Relaxed surfaces of GaAlAs2 (R3m)

Miller indices refer to the conventional cell with roughly a = 4.0 Å, c = 19.6 Å. A slab's termination, or an adsorbate's site, needn't be the most stable one. Unless it was free, the lattice is the bulk crystal's, which may come from another functional.

A (11-20) slab with NH3 added as an adsorbate (5 Al, 10 As, 5 Ga, 3 H and 1 N atoms), relaxed in r2SCAN with the first 12 atoms held:
24
Lattice="6.9475 0 0 -2.3168 6.5513 0 0 0 21.9639" pbc="T T F"
As 2.357 0.784 5.5
As 4.681 4.062 5.501
Al 2.561 3.099 6.177
Ga -2.074 6.378 6.169
Al 3.352 0.081 7.644
As 5.678 0.889 7.731
Ga 5.674 3.35 7.656
As 1.049 4.172 7.725
Ga 6.866 0.058 9.732
As 2.254 0.868 9.732
Al 2.212 3.338 9.732
As 4.554 4.138 9.732
As 5.681 0.893 11.748
As 1.069 4.167 11.714
Al 3.35 0.077 11.809
Ga 5.686 3.363 11.797
Ga -2.069 6.376 13.313
Al 2.367 3.24 13.56
As 2.353 0.807 13.947
As 4.661 4.06 13.946
H 0.282 3.732 14.968
N 1.262 4.03 15.04
H 1.223 5.053 14.957
H 1.586 3.807 15.977

A (11-20) slab with NH3 added as an adsorbate (5 Al, 10 As, 5 Ga, 3 H and 1 N atoms), relaxed in r2SCAN with the first 12 atoms held:
24
Lattice="6.9475 0 0 -2.3168 6.5513 0 0 0 21.9639" pbc="T T F"
As 2.357 0.784 5.5
As 4.681 4.062 5.501
Al 2.561 3.099 6.177
Ga -2.074 6.378 6.169
Al 3.352 0.081 7.644
As 5.678 0.889 7.731
Ga 5.674 3.35 7.656
As 1.049 4.172 7.725
Ga 6.866 0.058 9.732
As 2.254 0.868 9.732
Al 2.212 3.338 9.732
As 4.554 4.138 9.732
As 5.693 0.876 11.708
Al 3.359 0.086 11.812
Ga 5.669 3.338 11.8
As 1.048 4.17 11.751
Al 2.571 3.095 13.293
Ga -2.234 6.493 13.52
As 4.676 4.075 13.948
As 2.348 0.79 13.951
H 4.936 0.431 15.048
H 5.875 1.765 15.035
N 5.907 0.746 15.103
H 6.277 0.495 16.014

A (11-20) slab (5 Al, 10 As and 5 Ga atoms), relaxed in r2SCAN with the first 12 atoms held:
20
Lattice="6.9475 0 0 -2.3168 6.5513 0 0 0 21.9639" pbc="T T F"
As 2.357 0.784 5.5
As 4.681 4.062 5.501
Al 2.561 3.099 6.177
Ga -2.074 6.378 6.169
Al 3.352 0.081 7.644
As 5.678 0.889 7.731
Ga 5.674 3.35 7.656
As 1.049 4.172 7.725
Ga 6.866 0.058 9.732
As 2.254 0.868 9.732
Al 2.212 3.338 9.732
As 4.554 4.138 9.732
As 5.679 0.892 11.734
As 1.051 4.176 11.739
Al 3.353 0.086 11.818
Ga 5.678 3.354 11.806
Al 2.558 3.097 13.288
Ga -2.079 6.382 13.303
As 2.356 0.785 13.966
As 4.681 4.064 13.962
